Relaxed crystal structures

LuMn6Ge4Si2 (P6/mmm), relaxed in PBEsol:
{"group": "P6/mmm", "cell": {"a": 5.025, "c": 7.921}, "sites": [["Lu", "1a", 0, 0, 0], ["Mn", "6i", 0.5, 0, 0.244], ["Si", "2c", "1/3", "2/3", 0], ["Ge", "2d", "1/3", "2/3", 0.5], ["Ge", "2e", 0, 0, 0.3432]]}
